Relaxed point defects in SmErO3 (Pnma)

Each is one defect in a periodic cell, named by the atoms that it adds and removes. Nearby atoms may have rearranged, and its site needn't be the most stable one. Unless it was free, the lattice is the bulk crystal's, which may come from another functional.

One interstitial H atom (Er16HO48Sm16, charge +1), loosely relaxed in r2SCAN:
81
Lattice="0 0 11.3869 -5.9619 -8.3566 5.6935 5.9619 -8.3566 5.6935" pbc="T T T"
Er -2.931 -4.134 2.943
Sm -0.345 -1.897 2.903
O 1.198 -3.358 3.925
O -1.795 -3.268 4.57
O -0.451 -6.145 4.916
Er -0.07 -4.075 5.603
Er 0.012 -8.289 5.742
Sm -2.708 -6.488 5.745
Sm 3.286 -6.084 5.722
O 0.426 -1.976 6.468
O -4.105 -8.022 6.694
O 1.879 -4.545 6.709
O 1.756 -7.5 6.804
O -1.233 -7.566 7.442
O 4.894 -8.015 7.54
O -1.056 -4.495 7.532
O -2.584 -10.499 7.673
O 3.375 -10.434 7.799
Sm 0.369 -6.082 8.339
Er -2.937 -8.531 8.507
Er 2.895 -8.334 8.476
Sm -0.32 -10.665 8.583
Sm -0.344 -2.271 8.614
O 2.539 -6.268 9.302
O -3.135 -6.298 9.36
H -2.145 -6.294 9.367
O -4.901 -8.647 9.526
O 1.072 -12.168 9.6
O 1.166 -9.145 9.59
O 1.14 -3.726 9.603
O -1.784 -9.323 10.181
O -1.857 -3.737 10.308
O -1.933 -12.268 10.404
O 4.024 -8.656 10.387
O -0.552 -6.372 10.45
O -0.404 -14.738 10.626
Er -0.098 -8.424 11.246
Sm -3.286 -10.688 11.332
Sm 2.616 -10.209 11.278
Sm 3.28 -6.473 11.435
Er 0.026 -4.264 11.409
Er 0.038 -12.621 11.478
Sm -2.636 -6.126 11.727
O 0.37 -2.211 12.15
O 0.37 -10.542 12.174
O 1.838 -8.002 12.345
O 1.763 -5.049 12.496
O 1.768 -13.438 12.589
O -4.251 -7.491 12.57
O -1.245 -7.808 13.038
O 4.731 -7.564 13.137
O -1.187 -13.369 13.155
O -1.199 -4.914 13.152
O 3.356 -10.416 13.429
O -2.566 -10.455 13.476
Sm 0.335 -14.848 14.115
Er 2.912 -12.435 14.155
Er -3.086 -8.379 14.191
Sm 0.292 -6.444 14.151
Er 2.896 -4.209 14.163
Er -2.898 -12.551 14.277
Sm -0.343 -10.307 14.329
Er 2.997 -8.358 14.257
O -3.381 -6.265 14.967
O 2.54 -6.267 14.979
O 0.942 -8.638 15.152
O 1.192 -11.742 15.318
O -4.828 -9.122 15.303
O -1.765 -11.701 15.931
O 4.082 -9.144 15.964
O -1.943 -8.718 16.062
O -0.381 -14.521 16.268
Sm -3.354 -10.329 16.919
Er -0.041 -12.478 17.009
Sm 2.689 -10.658 17.049
Er 5.871 -8.453 17
Er 0.026 -16.638 17.145
O 0.421 -10.334 17.827
O 1.92 -12.85 18.099
O -1.039 -12.878 18.932
Sm 0.304 -14.468 19.865

One interstitial H atom (Er16HO48Sm16, charge -1), loosely relaxed in r2SCAN:
81
Lattice="0 0 11.3869 -5.9619 -8.3566 5.6935 5.9619 -8.3566 5.6935" pbc="T T T"
Er -2.915 -4.191 2.914
Sm -0.353 -1.968 2.924
O 1.213 -3.362 3.93
O -1.767 -3.312 4.551
O -0.391 -6.148 4.895
Er -0.019 -4.101 5.611
Er 0.051 -8.256 5.752
Sm 3.351 -6.102 5.812
Sm -2.647 -6.462 5.852
O 0.467 -1.95 6.445
O -4.059 -8.023 6.71
O 1.907 -4.525 6.709
O 1.734 -7.466 6.867
O 4.716 -7.806 7.329
O -1.205 -7.625 7.493
O -1.091 -4.576 7.473
O -2.614 -10.463 7.765
O 3.391 -10.432 7.78
Er 2.925 -8.316 8.496
Sm 0.322 -6.098 8.45
Sm -0.297 -10.626 8.554
Sm -0.312 -2.241 8.585
Er -2.949 -8.413 8.715
O -5.129 -8.609 9.287
O -3.39 -6.255 9.298
O 2.579 -6.251 9.338
O 1.066 -12.169 9.543
O 1.024 -3.839 9.532
O 1.249 -9.166 9.627
O -1.543 -9.459 10.085
O -1.878 -12.293 10.371
O 4.104 -8.67 10.377
O -1.899 -3.849 10.378
O -0.458 -6.411 10.587
O -0.367 -14.737 10.657
H -3.452 -8.413 11.01
Sm 2.717 -10.21 11.309
Er -0.039 -8.462 11.276
Er -0.048 -0.086 11.312
Sm -3.187 -10.686 11.352
Er -5.738 -8.232 11.409
Er 0.044 -4.284 11.446
Er 0.076 -12.578 11.452
Sm 3.363 -6.483 11.477
Sm -2.71 -6.099 11.471
O 0.438 -10.542 12.201
O 0.39 -2.218 12.152
O 1.904 -8.011 12.379
O 1.782 -13.387 12.534
O 1.778 -5.071 12.528
O -4.347 -7.22 12.785
O 4.781 -7.601 13.109
O -1.186 -13.225 13.156
O -1.122 -7.978 13.153
O -1.189 -4.971 13.155
O -2.595 -10.419 13.504
O 3.412 -10.448 13.456
Sm 0.327 -14.802 14.075
Sm 0.344 -6.477 14.127
Er 2.914 -12.532 14.189
Er -3.076 -8.278 14.209
Er 2.919 -4.205 14.185
Er -2.929 -12.518 14.309
Sm -0.356 -10.25 14.32
Er 3.061 -8.366 14.271
O 2.602 -6.286 15.016
O -3.361 -6.228 15.113
O 1.042 -8.676 15.212
O 1.191 -11.714 15.294
O -4.771 -9.15 15.313
O 4.193 -9.229 15.914
O -1.798 -11.669 15.961
O -1.897 -8.687 16.065
O -0.363 -14.497 16.258
Er -0.035 -12.455 16.976
Sm 2.687 -10.649 17.024
Sm -3.288 -10.22 17.036
O 0.421 -10.31 17.78
O 1.928 -12.795 18.061
O -1.091 -12.894 18.85
Sm 0.282 -14.404 19.892

One interstitial H atom (Er16HO48Sm16, charge -3, atomic moments summing to 1.3 μB), loosely relaxed in r2SCAN:
81
Lattice="0 0 11.3869 -5.9619 -8.3566 5.6935 5.9619 -8.3566 5.6935" pbc="T T T"
Er -2.946 -4.169 2.915
Sm -0.342 -2.093 2.915
O 1.062 -3.684 3.794
O -1.784 -3.301 4.579
O -0.369 -6.189 4.961
Er -0.029 -4.109 5.659
Er 0.067 -8.294 5.769
Sm 3.343 -6.085 5.813
Sm -2.626 -6.499 5.89
O 0.477 -1.994 6.391
O -4.052 -8.057 6.658
O 1.911 -4.519 6.705
O 1.72 -7.445 6.901
O 4.62 -7.633 7.22
O -1.162 -7.753 7.546
O -1.099 -4.709 7.472
O -2.584 -10.513 7.704
O 3.391 -10.382 7.758
Er 2.962 -8.279 8.499
Sm 0.297 -6.208 8.495
Sm -0.28 -10.458 8.626
Sm -0.269 -2.12 8.566
Er -3.086 -8.515 8.746
O -5.33 -8.531 9.099
O -3.373 -6.302 9.102
O 2.597 -6.204 9.359
O 1.027 -3.728 9.533
O 1.127 -11.956 9.612
O 1.188 -8.969 9.657
O -1.547 -9.393 10.124
O -1.866 -12.262 10.309
O 4.066 -8.656 10.386
O -1.928 -3.834 10.361
O -0.367 -14.698 10.63
O -0.475 -6.361 10.64
H -3.572 -8.353 10.853
Sm 2.631 -10.189 11.271
Er -5.729 -8.274 11.319
Sm -2.858 -6.094 11.324
Er 0.068 -12.559 11.415
Sm -3.15 -10.674 11.38
Er -0.156 -8.391 11.441
Er 0.005 -4.268 11.411
Sm 3.386 -6.487 11.507
O 0.381 -2.19 12.133
O 0.399 -10.528 12.214
O 1.934 -8.023 12.395
O 1.78 -13.355 12.477
O 1.779 -5.048 12.479
O -4.381 -7.304 12.764
O -1.2 -13.141 13.136
O 4.82 -7.724 13.12
O -1.145 -4.85 13.211
O 3.424 -10.479 13.402
O -2.575 -10.351 13.597
O -0.71 -8.108 13.595
Sm 0.304 -14.717 14.064
Er 2.946 -12.543 14.148
Er -2.917 -8.195 14.127
Er 2.953 -4.19 14.145
Sm 0.387 -6.252 14.199
Er -2.953 -12.483 14.301
Er 3.046 -8.408 14.271
Sm -0.307 -10.295 14.376
O 2.622 -6.325 15.002
O -3.343 -6.189 15.121
O 1.194 -11.868 15.307
O -4.758 -9.019 15.273
O 1.335 -9.021 15.513
O 4.268 -9.262 15.875
O -1.79 -11.676 15.967
O -1.881 -8.666 16.125
O -0.327 -14.51 16.255
Er -0.055 -12.465 17.031
Sm 2.643 -10.611 16.954
Sm -3.308 -10.195 16.968
Er 5.916 -8.409 17.019
O 0.399 -10.36 17.833
O 1.854 -12.828 18.144
O -1.181 -13.139 18.768
Sm 0.282 -14.524 19.84

One interstitial H atom (Er16HO48Sm16, charge -2, atomic moments summing to 0.7 μB), loosely relaxed in r2SCAN:
81
Lattice="0 0 11.3869 -5.9619 -8.3566 5.6935 5.9619 -8.3566 5.6935" pbc="T T T"
Er -2.91 -4.184 2.941
Sm -0.335 -1.872 2.891
O 1.206 -3.359 3.974
O -1.633 -3.163 4.387
O -0.493 -6.139 4.933
Er -0.115 -4.064 5.641
Er 0.009 -8.304 5.8
Sm -2.741 -6.465 5.811
Sm 3.266 -6.059 5.756
O 0.396 -1.99 6.544
O -3.904 -8.293 6.599
O 1.849 -4.524 6.697
O 1.761 -7.496 6.852
O 4.879 -8.057 7.505
O -1.207 -7.539 7.477
O -1.002 -4.471 7.621
O -2.592 -10.487 7.785
O 3.35 -10.464 7.778
Er 2.885 -8.376 8.511
Sm 0.32 -6.072 8.458
Er -2.94 -8.406 8.562
Sm -0.378 -10.686 8.725
Sm -0.383 -2.311 8.712
O -3.425 -6.248 9.155
O 2.585 -6.283 9.332
O 1.007 -12.269 9.482
O -4.895 -8.696 9.591
O 1.102 -3.828 9.627
O 1.193 -9.192 9.659
O -1.803 -9.211 10.251
O -0.593 -14.752 10.39
O -1.884 -12.181 10.397
O 4.065 -8.652 10.394
O -1.917 -3.841 10.351
O -0.445 -6.402 10.599
Sm -3.285 -10.66 11.319
Er -0.047 -8.462 11.332
Sm 2.669 -10.355 11.353
Sm -2.717 -6.055 11.362
Er 0.216 -12.782 11.54
Er -5.933 -8.334 11.506
Sm 3.291 -6.467 11.485
Er 0.019 -4.288 11.48
O 2.48 -12.671 11.886
O 0.356 -2.232 12.128
H 0.977 -14.631 12.223
O 0.378 -10.592 12.151
O 1.857 -7.983 12.441
O -4.142 -7.521 12.487
O 1.77 -5.023 12.529
O -1.308 -13.413 13.084
O -1.246 -5.04 13.13
O -1.055 -8.066 13.235
O 4.746 -7.57 13.152
O -2.592 -10.471 13.469
O 3.374 -10.379 13.512
Er 2.789 -12.503 14.079
Er -3.056 -8.365 14.192
Sm 0.298 -6.49 14.184
Er 2.89 -4.199 14.215
Sm 0.163 -14.812 14.32
Er -2.931 -12.533 14.26
Sm -0.339 -10.263 14.321
Er 3.055 -8.339 14.323
O -3.407 -6.317 15.037
O 2.496 -6.248 15.001
O -4.779 -9.157 15.311
O 1.055 -8.678 15.286
O 1.243 -11.618 15.431
O -1.744 -11.722 15.892
O 4.199 -9.184 15.985
O -1.843 -8.815 16.018
O -0.394 -14.476 16.494
Sm 2.704 -10.621 17.01
Sm -3.333 -10.327 16.993
Er -0.045 -12.378 17.06
O 0.405 -10.318 17.954
O 1.914 -12.895 18.095
O -1.112 -12.869 18.906
Sm 0.332 -14.412 19.77
Er 0.021 -16.652 22.707

One interstitial H atom (Er16HO48Sm16, atomic moments summing to 0.7 μB), loosely relaxed in r2SCAN:
81
Lattice="0 0 11.3869 -5.9619 -8.3566 5.6935 5.9619 -8.3566 5.6935" pbc="T T T"
Er -2.911 -4.162 2.888
Sm -0.336 -1.903 2.907
O 1.2 -3.378 3.919
O -1.784 -3.306 4.544
O -0.405 -6.142 4.891
Er -0.051 -4.09 5.603
Er 0.054 -8.259 5.75
Sm 3.305 -6.079 5.746
Sm -2.665 -6.457 5.756
O 0.428 -1.961 6.462
O -4.051 -8.018 6.68
O 1.909 -4.518 6.681
O 1.787 -7.491 6.819
O -1.19 -7.562 7.443
O 4.892 -8.006 7.499
O -1.053 -4.518 7.512
O -2.583 -10.451 7.73
O 3.386 -10.436 7.763
Sm 0.337 -6.079 8.439
Er 2.917 -8.335 8.478
Sm -0.322 -10.633 8.59
Er -2.906 -8.383 8.586
Sm -0.327 -2.265 8.597
O -3.373 -6.262 9.293
O 2.571 -6.268 9.308
O -4.924 -8.681 9.508
O 1.071 -3.815 9.547
O 1.067 -12.182 9.554
O 1.21 -9.154 9.615
O -1.695 -9.322 10.143
O -1.886 -12.242 10.362
O 4.077 -8.69 10.377
O -1.903 -3.846 10.378
O -0.404 -14.745 10.632
O -0.417 -6.38 10.584
Sm -3.264 -10.674 11.317
Sm 2.668 -10.241 11.299
Er -0.062 -8.444 11.288
Er -0.049 -0.091 11.3
Sm -2.647 -6.002 11.424
Er 0.071 -4.25 11.446
Er 0.059 -12.604 11.462
Sm 3.299 -6.461 11.453
H -3.482 -8.414 11.75
O 0.413 -10.554 12.168
O 0.42 -2.202 12.151
O 1.895 -8.015 12.37
O 1.797 -13.392 12.509
O 1.789 -5.044 12.509
O -4.285 -7.279 12.607
O -1.186 -13.324 13.139
O 4.769 -7.562 13.133
O -1.179 -4.955 13.138
O -1.069 -7.997 13.194
O 3.39 -10.443 13.443
O -2.573 -10.455 13.476
Sm 0.344 -14.818 14.125
Sm 0.341 -6.455 14.129
Er 2.914 -12.533 14.16
Er -3.048 -8.327 14.162
Er 2.914 -4.183 14.16
Er -2.905 -12.532 14.279
Sm -0.337 -10.248 14.312
Er 3.051 -8.371 14.263
O -3.381 -6.257 15.006
O 2.59 -6.266 14.981
O 1.07 -8.697 15.239
O 1.191 -11.736 15.295
O -4.768 -9.136 15.289
O -1.782 -11.673 15.935
O 4.182 -9.221 15.921
O -1.898 -8.687 16.035
O -0.415 -14.506 16.265
Er -0.047 -12.459 16.988
Sm 2.66 -10.627 17.004
Sm -3.287 -10.245 16.982
Er 0.05 -16.628 17.128
O 0.405 -10.315 17.822
O 1.927 -12.804 18.051
O -1.064 -12.882 18.885
Sm 0.296 -14.414 19.884

One O vacancy (Er16O47Sm16, charge +2), loosely relaxed in r2SCAN:
79
Lattice="0 0 11.3869 -5.9619 -8.3566 5.6935 5.9619 -8.3566 5.6935" pbc="T T T"
Sm -0.309 -2.225 2.986
O 1.078 -3.827 3.84
O -1.786 -3.449 4.585
O -0.376 -6.294 4.927
Er 5.876 -8.387 5.735
Sm -2.648 -6.481 5.729
Sm 3.254 -6.15 5.689
Er -0.035 -4.208 5.723
O 0.4 -2.068 6.402
O 1.792 -7.643 6.747
O 1.952 -4.568 6.726
O -4.1 -7.961 6.751
O 4.719 -7.506 7.356
O -1.133 -5.054 7.401
O -1.082 -8.006 7.526
O -2.596 -10.546 7.783
O 3.427 -10.336 7.854
Er -2.778 -4.281 8.349
Er 3.033 -8.264 8.484
Sm 0.356 -6.494 8.464
Er 2.92 -12.468 8.594
Er -3.012 -8.401 8.611
Sm -0.265 -1.882 8.568
Sm -0.33 -10.262 8.668
O -3.457 -6.265 9.279
O 2.584 -6.163 9.339
O 1.087 -8.697 9.534
O 1.169 -11.734 9.665
O -4.776 -9.135 9.652
O 1.216 -3.32 9.688
O -1.812 -9.12 10.324
O 4.112 -8.699 10.341
O -1.989 -3.797 10.328
O -1.935 -12.222 10.387
O -0.458 -6.279 10.623
O -0.414 -14.626 10.685
Sm -3.332 -10.631 11.275
Sm 2.665 -10.258 11.251
Er -5.863 -8.302 11.339
Er 0.049 -4.171 11.333
Er 0.062 -12.509 11.374
Er -0.054 -8.323 11.411
Sm -2.714 -5.985 11.391
Sm 3.32 -6.48 11.486
O 0.403 -10.43 12.086
O 0.356 -2.116 12.191
O 1.968 -8.062 12.345
O 1.806 -13.305 12.498
O -4.141 -7.488 12.471
O 1.78 -4.983 12.452
O -1.187 -4.695 13.137
O 4.87 -7.998 13.22
O 3.438 -10.578 13.382
O -2.699 -10.328 13.442
O -0.915 -7.95 13.395
O -0.868 -12.717 13.451
Sm 0.306 -14.57 14.042
Sm -0.502 -10.371 14.14
Er -2.971 -8.242 14.156
Sm 0.289 -6.107 14.158
Er 2.989 -4.246 14.155
Er -2.995 -12.465 14.327
Er 2.9 -8.533 14.28
O 2.526 -6.444 14.959
O -3.406 -6.163 14.984
O -4.89 -8.679 15.237
O 1.247 -9.527 15.432
O -1.729 -11.63 15.984
O 4.183 -9.138 15.958
O -1.975 -8.678 16.094
O -0.34 -14.51 16.248
Sm -3.336 -10.252 17.009
Er 0.049 -8.438 17.037
Sm 2.717 -10.55 17.123
Er -0.174 -12.5 17.238
O 0.401 -10.448 17.934
O 1.904 -12.752 17.956
O -1.202 -13.375 18.807
Sm 0.266 -14.832 19.936

One O vacancy (Er16O47Sm16, charge +1, atomic moments summing to 0.5 μB), loosely relaxed in r2SCAN:
79
Lattice="0 0 11.3869 -5.9619 -8.3566 5.6935 5.9619 -8.3566 5.6935" pbc="T T T"
Sm -0.317 -2.229 2.972
O 1.082 -3.808 3.85
O -1.792 -3.418 4.59
O -0.396 -6.274 4.931
Er 5.881 -8.373 5.729
Sm 3.293 -6.11 5.742
Er -0.055 -4.197 5.731
Sm -2.653 -6.469 5.75
O 0.398 -2.074 6.429
O 1.92 -4.559 6.715
O -4.099 -7.954 6.751
O 1.784 -7.585 6.773
O 4.728 -7.5 7.359
O -1.169 -5.029 7.413
O -1.086 -7.983 7.54
O -2.583 -10.543 7.763
O 3.41 -10.343 7.788
Er -2.86 -4.262 8.399
Er 3.028 -8.278 8.471
Sm 0.331 -6.464 8.479
Er 2.929 -12.463 8.591
Sm -0.326 -10.266 8.641
Er -3.018 -8.416 8.609
Sm -0.289 -1.902 8.584
O -3.428 -6.315 9.291
O 2.573 -6.171 9.336
O 1.1 -8.727 9.545
O 1.178 -11.715 9.66
O -4.763 -9.174 9.668
O 1.186 -3.339 9.679
O -1.797 -9.135 10.314
O 4.117 -8.747 10.319
O -1.955 -3.809 10.346
O -1.92 -12.18 10.365
O -0.401 -14.628 10.634
O -0.444 -6.288 10.648
Er 0.063 -12.517 11.35
Sm -3.33 -10.621 11.288
Sm 2.658 -10.258 11.269
Er -5.871 -8.328 11.338
Er -0.052 -8.346 11.428
Sm -2.704 -6.021 11.403
Er 0.051 -4.171 11.351
Sm 3.321 -6.458 11.477
O 0.41 -10.451 12.131
O 0.371 -2.107 12.185
O 1.963 -8.028 12.361
O 1.794 -13.321 12.485
O -4.128 -7.532 12.467
O 1.791 -4.975 12.458
O 4.881 -7.972 13.21
O -1.154 -4.671 13.171
O -1.026 -12.833 13.293
O 3.413 -10.563 13.41
O -0.952 -7.864 13.352
O -2.642 -10.345 13.451
Sm 0.299 -14.514 14.08
Sm -0.425 -10.474 14.213
Er -2.944 -8.267 14.169
Sm 0.311 -6.113 14.172
Er 3.005 -4.244 14.158
Er -3.021 -12.471 14.309
Er 2.925 -8.472 14.283
O 2.559 -6.396 14.991
O -3.389 -6.166 14.995
O -4.874 -8.72 15.246
O 1.226 -9.316 15.41
O -1.762 -11.686 15.971
O 4.184 -9.153 15.96
O -1.955 -8.707 16.102
O -0.366 -14.565 16.272
Sm 2.676 -10.574 17.046
Sm -3.338 -10.268 17.001
Er 0.052 -8.388 17.039
Er -0.122 -12.513 17.166
O 0.4 -10.443 17.884
O 1.888 -12.843 18.045
O -1.192 -13.364 18.783
Sm 0.303 -14.808 19.886

One Sm vacancy (Er16O48Sm15, charge -3), loosely relaxed in r2SCAN:
79
Lattice="0 0 11.3869 -5.9619 -8.3566 5.6935 5.9619 -8.3566 5.6935" pbc="T T T"
Sm -0.336 -2.164 2.982
O 1.177 -3.636 3.932
O -1.763 -3.498 4.53
O -0.421 -6.265 4.873
Er -0.007 -8.365 5.716
Er -0.009 -4.169 5.714
Sm -2.63 -6.272 5.777
Sm 3.342 -6.263 5.939
O -3.917 -7.99 6.493
O 0.409 -2.112 6.471
O 1.708 -4.856 6.845
O 1.703 -7.67 6.852
O 4.56 -7.792 7.207
O -1.2 -7.727 7.438
O -1.196 -4.801 7.442
O 3.371 -10.483 7.732
O -2.631 -10.42 7.759
Sm 0.29 -6.265 8.399
Er 2.971 -8.403 8.491
Er -3.116 -8.293 8.507
Er -2.926 -12.523 8.556
Sm -0.374 -10.498 8.647
Sm -0.365 -2.04 8.637
O 2.554 -6.266 9.226
O -3.246 -6.269 9.31
O 1.211 -11.848 9.648
O 1.143 -8.994 9.643
O 1.141 -3.544 9.642
O -4.789 -9.12 9.683
O -1.788 -11.779 10.283
O 4.103 -8.913 10.322
O -1.866 -8.844 10.302
O -1.88 -3.723 10.323
O -0.386 -14.626 10.491
O -0.275 -6.273 10.671
Sm -3.301 -10.369 11.238
Sm 2.607 -10.528 11.276
Sm 3.134 -6.281 11.317
Er 0.002 -16.643 11.396
Er 0.005 -12.609 11.401
Er 0.003 -8.396 11.392
Er 5.947 -8.362 11.383
Sm -2.589 -6.253 11.405
Er 0.011 -4.145 11.394
O 2.047 -12.912 12.185
O 0.379 -10.457 12.211
O 0.382 -2.084 12.211
O -4.038 -7.779 12.367
O 1.878 -7.779 12.467
O 1.873 -4.786 12.473
O -1.398 -13.105 12.906
O -1.063 -7.789 13.225
O -1.069 -4.763 13.221
O -2.593 -10.408 13.425
O 5.067 -8.122 13.435
O 3.334 -10.476 13.457
Sm 0.402 -6.276 14.132
Er 2.844 -12.6 14.2
Er -2.989 -12.488 14.186
Er -2.996 -8.35 14.211
Er 3.038 -8.372 14.253
Sm -0.338 -10.362 14.371
O -3.421 -6.267 14.974
O 2.682 -6.269 14.997
O -4.752 -9.04 15.335
O 1.181 -8.896 15.325
O 1.17 -11.77 15.377
O -1.765 -9.019 15.919
O -1.85 -11.954 16.004
O 4.178 -9.13 15.972
Sm 2.658 -10.537 16.931
Sm -3.352 -10.353 16.964
O -0.574 -14.623 17.097
Er -0.022 -12.524 17.079
O 0.409 -10.417 17.867
O 1.916 -13.105 18.071
O -0.898 -12.77 19.129
Sm 0.313 -14.622 19.668
Er 2.968 -12.539 19.911

One Sm vacancy (Er16O48Sm15, charge -2, atomic moments summing to 0.8 μB), relaxed in r2SCAN:
79
Lattice="0 0 11.3869 -5.9619 -8.3566 5.6935 5.9619 -8.3566 5.6935" pbc="T T T"
Sm -0.314 -2.165 2.99
O 1.18 -3.628 3.936
O -1.759 -3.476 4.525
O -0.411 -6.264 4.869
Er -0.008 -8.36 5.718
Er -0.014 -4.173 5.711
Sm -2.625 -6.277 5.764
Sm 3.268 -6.259 5.806
O -3.914 -7.976 6.504
O 0.4 -2.118 6.482
O 1.738 -7.673 6.818
O 1.749 -4.832 6.807
O 4.606 -7.587 7.253
O -1.192 -7.726 7.444
O -1.185 -4.8 7.446
O 3.404 -10.422 7.721
O -2.636 -10.426 7.78
Sm 0.269 -6.264 8.421
Er -2.933 -12.525 8.541
Er 2.938 -8.383 8.51
Er -3.115 -8.284 8.519
Er 2.942 -4.15 8.519
Sm -0.383 -10.491 8.638
Sm -0.381 -2.047 8.631
O 2.53 -6.264 9.249
O -3.227 -6.269 9.343
O 1.154 -8.989 9.637
O 1.148 -3.553 9.632
O 1.211 -11.836 9.661
O -4.79 -9.115 9.687
O -1.843 -8.925 10.269
O 4.095 -8.888 10.317
O -1.855 -3.655 10.291
O -1.835 -11.899 10.367
O -0.367 -14.628 10.46
O -0.288 -6.274 10.676
Sm -3.324 -10.406 11.229
Sm 2.617 -10.51 11.295
Sm 3.135 -6.295 11.343
Er 0.039 -16.616 11.366
Er 0.046 -12.639 11.37
Er -0.013 -8.413 11.387
Er 5.942 -8.365 11.387
Er 0.001 -4.131 11.391
Sm -2.589 -6.25 11.453
O 2.056 -12.929 12.19
O 0.368 -10.488 12.204
O 0.375 -2.059 12.202
O -4.047 -7.777 12.378
O 1.86 -7.8 12.466
O 1.864 -4.774 12.462
O -1.345 -13.314 12.96
O -1.084 -7.789 13.207
O -1.09 -4.757 13.204
O -2.564 -10.466 13.412
O 5.059 -8.129 13.439
O 3.328 -10.476 13.477
Sm 0.379 -6.272 14.113
Er 2.844 -12.612 14.205
Er -2.997 -8.367 14.207
Er 3.032 -8.377 14.245
Sm -0.319 -10.367 14.381
O 2.663 -6.272 14.927
O -3.404 -6.265 14.953
O -4.75 -9.054 15.349
O 1.183 -8.907 15.332
O 1.173 -11.776 15.381
O -1.761 -9.03 15.913
O -1.851 -11.961 15.995
O 4.141 -9.029 16.052
Sm 2.641 -10.509 16.924
Sm -3.338 -10.36 16.986
O -0.568 -14.621 17.115
Er -0.029 -12.52 17.08
O 0.403 -10.41 17.875
O 1.918 -13.085 18.072
O -0.899 -12.757 19.137
Sm 0.318 -14.622 19.637
Er 2.967 -12.519 19.911

One Er vacancy (Er15O48Sm16, charge -3), loosely relaxed in r2SCAN:
79
Lattice="0 0 11.3869 -5.9619 -8.3566 5.6935 5.9619 -8.3566 5.6935" pbc="T T T"
Sm -0.293 -1.954 2.782
Er -2.97 -4.185 2.851
O 1.15 -3.49 3.96
O -1.936 -3.69 4.728
O -0.408 -6.254 4.959
Er 0.007 -8.354 5.695
Sm -2.699 -6.212 5.704
Er 0.005 -4.148 5.74
Sm 3.562 -6.7 5.777
O 0.39 -2.066 6.567
O -3.877 -7.855 6.704
O 1.828 -7.847 6.849
O 1.761 -4.9 6.846
O -1.229 -4.943 7.413
O -0.955 -7.977 7.622
O 4.829 -7.958 7.634
O -2.623 -10.426 7.74
O 3.377 -10.462 7.869
Sm 0.385 -6.292 8.339
Sm -0.354 -10.435 8.59
Er 2.971 -8.358 8.649
Er -2.906 -8.315 8.561
Sm -0.334 -1.928 8.83
O -3.383 -6.252 9.328
O 2.552 -6.259 9.417
O 1.122 -11.95 9.613
O -4.806 -8.915 9.598
O 1.183 -3.444 9.63
O 1.163 -9.088 9.681
O -1.801 -11.762 10.221
O -1.767 -3.563 10.288
O -1.854 -8.94 10.364
O 4.063 -8.94 10.451
O -0.389 -6.3 10.517
O -0.425 -14.454 10.567
Sm -3.352 -10.415 11.211
Sm 2.599 -10.481 11.286
Er -0.089 -12.488 11.405
Er -5.96 -8.354 11.394
Er -0.001 -8.364 11.377
Er 0.096 -4.252 11.373
Sm -2.597 -6.224 11.495
Sm 3.357 -6.326 11.559
O 0.389 -10.436 12.248
O 0.432 -2.286 12.194
O 1.86 -7.809 12.401
O -4.084 -7.731 12.35
O 1.769 -13.177 12.483
O 1.798 -4.986 12.555
O -1.195 -13.331 13.121
O -1.163 -7.67 13.085
O -1.143 -4.821 13.136
O 4.801 -7.763 13.177
O -2.551 -10.464 13.355
O 3.392 -10.459 13.447
Sm 0.351 -14.821 13.945
Er -2.986 -8.358 14.127
Er -2.974 -12.541 14.229
Er 2.977 -12.537 14.23
Er 2.922 -8.403 14.218
Sm 0.353 -6.324 14.181
Er 2.972 -4.179 14.231
Sm -0.386 -10.39 14.42
O -3.375 -6.26 14.916
O 2.628 -6.287 15.036
O 0.934 -8.686 15.119
O -4.809 -8.816 15.167
O 1.23 -11.742 15.351
O -1.76 -11.786 15.914
O -1.838 -8.836 15.94
O 3.859 -8.871 16.086
O -0.389 -14.638 16.207
Er -0.01 -12.557 17.009
Sm -3.56 -10.022 16.987
Sm 2.713 -10.535 17.082
O 0.414 -10.449 17.807
O 1.941 -12.996 18.038
O -1.14 -13.18 18.813
Sm 0.297 -14.71 19.961
